Relaxed structures from a DFT study of As on Ge's site at the 30° Shockley partial in Ge (Fd-3m)

They can include metastable forms and reference structures, such as a clean host or a free molecule. Learned potentials proposed many of the starting structures, and made any amorphous part.

Carriers that the clean core traps (Ge576, charge +2), relaxed in r2SCAN:
576
Lattice="21.4749 -19.7064 0.976 20.3655 19.7064 -0.8394 0 0 16.0607" pbc="T T T"
Ge 12.512 9.424 -0.339
Ge 28.771 10.251 -0.284
Ge 17.219 6.145 -0.167
Ge 26.493 6.96 -0.194
Ge 19.522 9.417 -0.156
Ge 26.47 9.412 -0.205
Ge 14.851 10.234 -0.219
Ge 21.842 10.231 -0.154
Ge 14.879 12.704 -0.193
Ge 24.166 13.512 -0.153
Ge 21.939 2.861 -0.056
Ge 17.275 3.684 -0.097
Ge 24.244 3.684 -0.084
Ge 24.185 6.14 -0.142
Ge 19.541 6.956 -0.14
Ge 21.851 12.693 -0.122
Ge 17.218 13.514 -0.13
Ge 24.206 15.971 -0.081
Ge 17.282 15.977 -0.045
Ge 19.62 16.807 -0.028
Ge 19.744 -0.416 0.086
Ge 15.196 0.404 0.072
Ge 22.044 0.404 0.063
Ge 12.93 -0.43 0.152
Ge 12.968 -2.901 0.285
Ge 26.892 -2.863 0.269
Ge 29.33 -6.946 0.427
Ge 10.747 -6.303 0.458
Ge 31.665 -6.09 0.528
Ge 10.738 -3.896 0.454
Ge 31.668 -3.594 0.467
Ge 8.408 -7.023 0.578
Ge 6.141 -2.893 0.693
Ge 34.04 -2.836 0.881
Ge 6.206 -0.408 0.869
Ge 3.949 0.431 0.973
Ge 41.297 -0.427 1.111
Ge 39.011 0.415 1.178
Ge 4.236 2.889 1.206
Ge 6.603 3.691 1.279
Ge 34.264 -0.389 1.355
Ge 6.65 6.159 1.37
Ge 34.566 3.765 1.503
Ge 34.588 6.205 1.547
Ge 8.997 6.944 1.58
Ge 11.346 10.271 1.64
Ge 32.26 2.996 1.722
Ge 13.708 6.138 1.744
Ge 29.959 7.009 1.673
Ge 29.943 9.449 1.693
Ge 9.598 -0.652 1.788
Ge 11.431 2.812 1.75
Ge 13.751 3.671 1.829
Ge 27.666 6.154 1.802
Ge 16.036 6.957 1.824
Ge 16.025 9.423 1.803
Ge 18.354 10.235 1.848
Ge 25.311 10.225 1.812
Ge 25.312 12.678 1.837
Ge 18.453 2.863 1.935
Ge 25.417 2.867 1.924
Ge 20.767 3.678 1.94
Ge 27.712 3.699 1.859
Ge 20.708 6.137 1.877
Ge 23.022 6.953 1.866
Ge 22.999 9.41 1.851
Ge 18.373 12.699 1.882
Ge 20.698 13.516 1.894
Ge 23.075 16.807 1.949
Ge 30.093 -0.395 2.019
Ge 25.554 0.41 2.018
Ge 20.754 15.977 1.975
Ge 16.282 -0.42 2.133
Ge 23.252 -0.415 2.06
Ge 11.745 0.385 2.132
Ge 18.583 0.406 2.091
Ge 18.768 -16.818 2.202
Ge 21.089 -15.987 2.176
Ge 21.069 -3.688 2.212
Ge 16.42 -2.878 2.227
Ge 23.382 -2.872 2.216
Ge 21.144 -13.526 2.257
Ge 16.53 -12.69 2.314
Ge 23.469 -12.707 2.269
Ge 16.529 -10.238 2.339
Ge 23.486 -10.244 2.303
Ge 18.84 -9.421 2.3
Ge 25.814 -9.43 2.348
Ge 18.816 -6.964 2.285
Ge 25.802 -6.965 2.327
Ge 14.173 -6.167 2.349
Ge 21.129 -6.147 2.274
Ge 14.126 -3.711 2.291
Ge 28.086 -3.679 2.321
Ge 28.13 -6.145 2.407
Ge 9.58 -3.009 2.428
Ge 30.407 -2.821 2.4
Ge 32.243 0.641 2.363
Ge 30.493 -10.276 2.511
Ge 11.897 -9.463 2.458
Ge 11.881 -7.023 2.478
Ge 32.842 -6.95 2.571
Ge 7.254 -6.218 2.604
Ge 7.276 -3.778 2.648
Ge 35.191 -6.166 2.78
Ge 7.578 0.379 2.796
Ge 35.239 -3.699 2.872
Ge 37.607 -2.899 2.945
Ge 2.834 -0.426 2.973
Ge 0.548 0.416 3.039
Ge 37.895 -0.441 3.177
Ge 35.637 0.396 3.281
Ge 7.801 2.827 3.269
Ge 35.701 2.882 3.457
Ge 10.174 6.084 3.623
Ge 33.433 7.009 3.573
Ge 10.171 3.587 3.683
Ge 31.102 3.883 3.696
Ge 31.094 6.29 3.693
Ge 12.508 6.94 3.724
Ge 12.512 9.424 3.677
Ge 28.788 10.235 3.73
Ge 17.212 6.14 3.849
Ge 26.504 6.965 3.818
Ge 26.476 9.418 3.809
Ge 14.849 10.239 3.798
Ge 14.871 12.712 3.828
Ge 14.944 2.854 3.881
Ge 28.871 2.89 3.865
Ge 17.267 3.677 3.921
Ge 24.252 3.682 3.93
Ge 24.196 6.14 3.871
Ge 19.536 6.954 3.876
Ge 19.521 9.416 3.858
Ge 21.841 10.233 3.86
Ge 21.858 12.694 3.89
Ge 17.211 13.516 3.892
Ge 24.176 13.513 3.86
Ge 24.227 15.974 3.929
Ge 28.908 0.418 3.999
Ge 21.947 2.863 3.957
Ge 17.269 15.979 3.982
Ge 19.605 16.806 3.995
Ge 19.792 -0.413 4.088
Ge 26.641 -0.413 4.079
Ge 15.071 0.401 4.121
Ge 22.092 0.406 4.065
Ge 22.224 -16.817 4.179
Ge 17.637 -15.983 4.232
Ge 24.561 -15.986 4.196
Ge 17.593 -3.695 4.234
Ge 24.562 -3.693 4.248
Ge 19.897 -2.871 4.208
Ge 12.762 -0.455 4.229
Ge 17.676 -13.524 4.304
Ge 24.624 -13.523 4.281
Ge 19.99 -12.704 4.273
Ge 26.962 -12.711 4.343
Ge 19.998 -10.242 4.305
Ge 22.318 -9.426 4.307
Ge 15.346 -6.973 4.345
Ge 22.296 -6.965 4.291
Ge 17.653 -6.152 4.293
Ge 24.618 -6.153 4.318
Ge 12.969 -2.903 4.307
Ge 26.877 -2.862 4.288
Ge 13.07 -10.266 4.435
Ge 26.988 -10.241 4.37
Ge 15.37 -9.425 4.356
Ge 29.335 -6.946 4.441
Ge 29.327 -9.429 4.49
Ge 10.7 -6.174 4.481
Ge 31.674 -6.094 4.539
Ge 10.68 -3.711 4.486
Ge 31.687 -3.601 4.475
Ge 8.405 -7.022 4.595
Ge 6.185 -2.924 4.699
Ge 6.403 -0.457 4.816
Ge 34.076 -2.858 4.878
Ge 4.101 0.41 4.937
Ge 32.312 0.635 4.931
Ge 41.229 -0.427 5.171
Ge 4.258 2.879 5.209
Ge 34.449 -0.427 5.262
Ge 38.941 0.413 5.251
Ge 6.617 3.683 5.274
Ge 6.659 6.153 5.374
Ge 34.588 3.773 5.484
Ge 32.293 2.987 5.604
Ge 34.596 6.21 5.556
Ge 9.003 6.942 5.59
Ge 29.955 7.014 5.74
Ge 29.943 9.452 5.735
Ge 11.345 10.272 5.656
Ge 11.4 2.795 5.78
Ge 13.733 3.653 5.85
Ge 13.696 6.125 5.763
Ge 27.66 6.158 5.824
Ge 16.029 6.949 5.84
Ge 16.023 9.416 5.816
Ge 25.31 10.222 5.827
Ge 30.266 -0.368 5.928
Ge 18.458 2.864 5.947
Ge 25.412 2.868 5.948
Ge 27.706 3.702 5.869
Ge 20.711 6.138 5.889
Ge 23.024 6.952 5.876
Ge 22.998 9.409 5.864
Ge 18.354 10.229 5.862
Ge 18.377 12.693 5.893
Ge 25.306 12.674 5.858
Ge 20.703 13.514 5.905
Ge 20.77 3.68 5.952
Ge 20.763 15.975 5.983
Ge 23.086 16.808 5.954
Ge 16.32 -0.421 6.098
Ge 23.224 -0.417 6.108
Ge 18.612 0.407 6.073
Ge 25.515 0.411 6.083
Ge 18.757 -16.819 6.227
Ge 21.08 -15.985 6.199
Ge 21.066 -3.689 6.23
Ge 16.425 -2.879 6.233
Ge 23.377 -2.873 6.235
Ge 21.139 -13.524 6.276
Ge 16.535 -12.686 6.324
Ge 23.464 -12.702 6.288
Ge 23.486 -10.238 6.319
Ge 18.841 -9.42 6.317
Ge 18.814 -6.964 6.305
Ge 25.809 -6.956 6.341
Ge 21.127 -6.148 6.292
Ge 14.132 -3.715 6.312
Ge 28.104 -3.661 6.331
Ge 11.573 0.359 6.253
Ge 16.53 -10.235 6.355
Ge 11.898 -9.466 6.446
Ge 25.816 -9.424 6.365
Ge 11.885 -7.028 6.441
Ge 14.179 -6.17 6.356
Ge 28.141 -6.132 6.418
Ge 30.438 -2.803 6.4
Ge 30.494 -10.278 6.525
Ge 32.837 -6.948 6.591
Ge 7.246 -6.223 6.625
Ge 9.548 -2.999 6.576
Ge 7.253 -3.786 6.697
Ge 35.182 -6.161 6.806
Ge 35.224 -3.691 6.907
Ge 2.903 -0.424 6.93
Ge 7.392 0.417 6.919
Ge 37.584 -2.889 6.972
Ge 0.615 0.417 7.009
Ge 9.528 -0.646 7.25
Ge 37.744 -0.42 7.244
Ge 7.765 2.849 7.303
Ge 35.44 0.446 7.364
Ge 35.657 2.913 7.483
Ge 10.165 6.088 7.642
Ge 33.436 7.008 7.586
Ge 10.152 3.594 7.705
Ge 31.159 3.698 7.694
Ge 31.141 6.161 7.7
Ge 12.503 6.94 7.74
Ge 12.512 9.424 7.691
Ge 28.771 10.252 7.746
Ge 26.493 6.96 7.836
Ge 26.47 9.412 7.825
Ge 14.851 10.234 7.811
Ge 14.879 12.704 7.838
Ge 14.959 2.854 7.893
Ge 28.869 2.892 7.873
Ge 17.275 3.684 7.933
Ge 24.243 3.684 7.947
Ge 17.219 6.145 7.863
Ge 24.185 6.141 7.888
Ge 19.541 6.956 7.89
Ge 19.522 9.417 7.874
Ge 21.842 10.231 7.876
Ge 21.851 12.693 7.908
Ge 17.217 13.514 7.9
Ge 24.166 13.512 7.877
Ge 24.206 15.971 7.949
Ge 29.075 0.445 7.951
Ge 21.939 2.861 7.974
Ge 17.282 15.977 7.986
Ge 19.62 16.807 8.002
Ge 19.744 -0.416 8.117
Ge 26.766 -0.41 8.06
Ge 15.195 0.404 8.102
Ge 22.044 0.403 8.094
Ge 22.239 -16.817 8.186
Ge 24.574 -15.988 8.199
Ge 19.889 -2.873 8.224
Ge 12.93 -0.43 8.182
Ge 17.616 -15.986 8.253
Ge 17.666 -13.525 8.321
Ge 24.631 -13.525 8.289
Ge 19.984 -12.705 8.291
Ge 19.999 -10.243 8.321
Ge 22.319 -9.425 8.323
Ge 22.302 -6.963 8.306
Ge 17.641 -6.151 8.31
Ge 24.625 -6.148 8.332
Ge 17.585 -3.693 8.252
Ge 24.569 -3.686 8.261
Ge 12.968 -2.901 8.316
Ge 26.892 -2.863 8.3
Ge 26.969 -12.719 8.352
Ge 26.99 -10.246 8.383
Ge 15.364 -9.431 8.372
Ge 15.334 -6.978 8.363
Ge 13.053 -10.249 8.451
Ge 29.326 -9.43 8.504
Ge 29.33 -6.946 8.458
Ge 10.747 -6.303 8.488
Ge 10.738 -3.896 8.485
Ge 31.668 -3.594 8.497
Ge 8.409 -7.023 8.608
Ge 31.665 -6.09 8.558
Ge 6.141 -2.893 8.723
Ge 34.04 -2.836 8.912
Ge 6.206 -0.408 8.899
Ge 3.948 0.431 9.004
Ge 41.296 -0.427 9.141
Ge 39.01 0.415 9.208
Ge 4.236 2.889 9.236
Ge 6.603 3.691 9.309
Ge 34.264 -0.389 9.385
Ge 6.65 6.159 9.401
Ge 34.566 3.765 9.534
Ge 34.588 6.205 9.577
Ge 8.997 6.944 9.61
Ge 29.959 7.009 9.703
Ge 29.943 9.449 9.723
Ge 11.346 10.271 9.67
Ge 9.597 -0.653 9.818
Ge 11.431 2.812 9.78
Ge 32.26 2.996 9.753
Ge 13.708 6.138 9.774
Ge 27.666 6.154 9.832
Ge 16.025 9.423 9.833
Ge 25.311 10.225 9.842
Ge 13.751 3.671 9.86
Ge 27.712 3.699 9.89
Ge 20.708 6.137 9.908
Ge 16.036 6.957 9.854
Ge 23.022 6.953 9.896
Ge 22.999 9.41 9.881
Ge 18.354 10.235 9.878
Ge 18.373 12.699 9.912
Ge 25.312 12.677 9.867
Ge 20.698 13.516 9.924
Ge 30.093 -0.394 10.049
Ge 25.554 0.41 10.048
Ge 18.453 2.863 9.966
Ge 25.417 2.867 9.954
Ge 20.767 3.678 9.97
Ge 20.754 15.977 10.005
Ge 23.075 16.807 9.979
Ge 23.252 -0.416 10.091
Ge 18.583 0.406 10.121
Ge 18.768 -16.818 10.233
Ge 21.089 -15.987 10.206
Ge 21.069 -3.688 10.242
Ge 23.382 -2.872 10.246
Ge 16.282 -0.42 10.163
Ge 11.745 0.385 10.162
Ge 21.144 -13.526 10.288
Ge 16.53 -12.69 10.345
Ge 23.468 -12.707 10.299
Ge 23.486 -10.244 10.333
Ge 18.84 -9.421 10.331
Ge 18.816 -6.964 10.315
Ge 21.129 -6.147 10.304
Ge 14.126 -3.711 10.322
Ge 16.42 -2.878 10.257
Ge 16.529 -10.238 10.37
Ge 25.814 -9.43 10.378
Ge 25.802 -6.965 10.357
Ge 14.173 -6.167 10.379
Ge 28.13 -6.145 10.437
Ge 28.086 -3.679 10.352
Ge 30.407 -2.82 10.43
Ge 32.243 0.64 10.392
Ge 30.493 -10.276 10.541
Ge 11.898 -9.463 10.489
Ge 11.881 -7.023 10.508
Ge 9.58 -3.009 10.458
Ge 32.842 -6.949 10.602
Ge 7.254 -6.218 10.634
Ge 7.275 -3.778 10.678
Ge 35.191 -6.166 10.811
Ge 7.578 0.379 10.826
Ge 35.239 -3.699 10.902
Ge 37.607 -2.898 10.975
Ge 2.834 -0.426 11.003
Ge 0.548 0.416 11.07
Ge 37.895 -0.441 11.208
Ge 35.636 0.396 11.312
Ge 7.801 2.827 11.3
Ge 35.701 2.881 11.488
Ge 33.432 7.008 11.604
Ge 10.171 3.587 11.714
Ge 31.102 3.882 11.726
Ge 10.174 6.084 11.653
Ge 31.094 6.289 11.723
Ge 12.512 9.424 11.708
Ge 12.508 6.94 11.754
Ge 26.504 6.965 11.849
Ge 26.476 9.418 11.839
Ge 14.849 10.239 11.829
Ge 28.788 10.235 11.761
Ge 14.944 2.854 11.912
Ge 28.871 2.89 11.895
Ge 17.212 6.14 11.88
Ge 24.196 6.14 11.901
Ge 19.536 6.954 11.906
Ge 19.521 9.416 11.888
Ge 21.841 10.232 11.891
Ge 14.871 12.712 11.859
Ge 21.858 12.694 11.921
Ge 17.211 13.516 11.922
Ge 24.176 13.513 11.89
Ge 28.908 0.418 12.029
Ge 21.947 2.863 11.987
Ge 17.267 3.677 11.951
Ge 24.252 3.682 11.96
Ge 17.269 15.979 12.012
Ge 24.227 15.974 11.959
Ge 19.605 16.806 12.025
Ge 19.792 -0.413 12.118
Ge 26.641 -0.413 12.109
Ge 22.092 0.406 12.095
Ge 22.224 -16.817 12.209
Ge 24.561 -15.986 12.226
Ge 19.897 -2.871 12.238
Ge 15.071 0.401 12.151
Ge 17.637 -15.983 12.262
Ge 17.676 -13.524 12.334
Ge 24.624 -13.523 12.311
Ge 19.99 -12.704 12.303
Ge 19.998 -10.242 12.336
Ge 22.318 -9.426 12.337
Ge 22.296 -6.965 12.322
Ge 17.653 -6.152 12.324
Ge 24.618 -6.153 12.349
Ge 17.593 -3.695 12.265
Ge 24.562 -3.693 12.278
Ge 12.969 -2.904 12.338
Ge 26.878 -2.862 12.318
Ge 12.762 -0.455 12.26
Ge 26.962 -12.711 12.373
Ge 26.989 -10.241 12.4
Ge 15.37 -9.425 12.386
Ge 15.346 -6.973 12.375
Ge 13.07 -10.266 12.466
Ge 29.327 -9.429 12.52
Ge 29.335 -6.946 12.472
Ge 10.7 -6.175 12.512
Ge 10.68 -3.711 12.517
Ge 31.687 -3.601 12.505
Ge 8.405 -7.023 12.625
Ge 31.674 -6.094 12.569
Ge 6.185 -2.924 12.729
Ge 6.403 -0.457 12.847
Ge 34.076 -2.858 12.908
Ge 4.1 0.41 12.968
Ge 32.312 0.634 12.961
Ge 41.229 -0.428 13.202
Ge 4.258 2.879 13.239
Ge 34.449 -0.427 13.293
Ge 38.941 0.413 13.281
Ge 6.617 3.683 13.305
Ge 6.659 6.153 13.405
Ge 34.588 3.773 13.514
Ge 32.293 2.986 13.635
Ge 34.595 6.21 13.586
Ge 9.003 6.942 13.62
Ge 11.345 10.272 13.686
Ge 11.4 2.795 13.811
Ge 13.696 6.125 13.794
Ge 29.955 7.014 13.77
Ge 16.023 9.416 13.846
Ge 29.943 9.452 13.766
Ge 13.733 3.653 13.88
Ge 27.706 3.702 13.899
Ge 20.711 6.138 13.919
Ge 27.66 6.157 13.855
Ge 16.029 6.949 13.87
Ge 23.024 6.952 13.907
Ge 22.998 9.409 13.894
Ge 18.354 10.229 13.892
Ge 25.31 10.222 13.857
Ge 18.377 12.693 13.924
Ge 25.306 12.673 13.888
Ge 20.703 13.514 13.935
Ge 30.266 -0.368 13.958
Ge 18.458 2.864 13.977
Ge 25.412 2.868 13.978
Ge 20.77 3.68 13.982
Ge 20.763 15.975 14.013
Ge 23.086 16.808 13.985
Ge 16.32 -0.421 14.129
Ge 23.224 -0.417 14.139
Ge 18.612 0.407 14.103
Ge 25.515 0.411 14.113
Ge 21.08 -15.985 14.229
Ge 18.757 -16.819 14.257
Ge 21.139 -13.524 14.306
Ge 23.464 -12.702 14.318
Ge 23.486 -10.238 14.349
Ge 18.841 -9.42 14.348
Ge 18.814 -6.964 14.335
Ge 21.127 -6.148 14.323
Ge 14.132 -3.715 14.342
Ge 21.066 -3.689 14.26
Ge 16.425 -2.879 14.263
Ge 23.378 -2.873 14.265
Ge 11.573 0.359 14.284
Ge 16.535 -12.686 14.354
Ge 16.53 -10.235 14.385
Ge 25.816 -9.424 14.396
Ge 25.809 -6.956 14.372
Ge 14.179 -6.17 14.387
Ge 28.141 -6.132 14.448
Ge 28.104 -3.661 14.362
Ge 30.438 -2.803 14.431
Ge 11.898 -9.466 14.476
Ge 11.885 -7.028 14.472
Ge 30.494 -10.278 14.556
Ge 32.837 -6.948 14.622
Ge 9.548 -2.999 14.607
Ge 7.246 -6.223 14.656
Ge 7.253 -3.786 14.728
Ge 35.182 -6.161 14.837
Ge 35.225 -3.691 14.937
Ge 7.392 0.417 14.949
Ge 37.585 -2.889 15.002
Ge 2.903 -0.424 14.961
Ge 0.615 0.417 15.04
Ge 9.528 -0.646 15.28
Ge 37.744 -0.42 15.274
Ge 7.765 2.849 15.334
Ge 35.44 0.446 15.395
Ge 35.657 2.912 15.513
Ge 33.435 7.008 15.617
Ge 10.152 3.594 15.736
Ge 31.159 3.697 15.725
Ge 10.165 6.088 15.673
Ge 31.141 6.161 15.73
Ge 12.503 6.94 15.77
Ge 14.959 2.854 15.923
Ge 28.869 2.892 15.904
Ge 29.075 0.445 15.982
Ge 26.766 -0.41 16.091
Ge 22.239 -16.817 16.216
Ge 24.574 -15.988 16.229
Ge 17.616 -15.986 16.283
Ge 24.631 -13.525 16.319
Ge 19.984 -12.705 16.321
Ge 22.302 -6.963 16.336
Ge 17.641 -6.151 16.341
Ge 17.585 -3.693 16.282
Ge 24.569 -3.686 16.291
Ge 19.889 -2.873 16.255
Ge 17.666 -13.525 16.352
Ge 26.969 -12.719 16.383
Ge 19.999 -10.243 16.351
Ge 26.99 -10.246 16.413
Ge 15.364 -9.431 16.403
Ge 22.319 -9.425 16.354
Ge 15.334 -6.978 16.393
Ge 24.625 -6.148 16.363
Ge 13.052 -10.25 16.481
Ge 29.326 -9.43 16.534
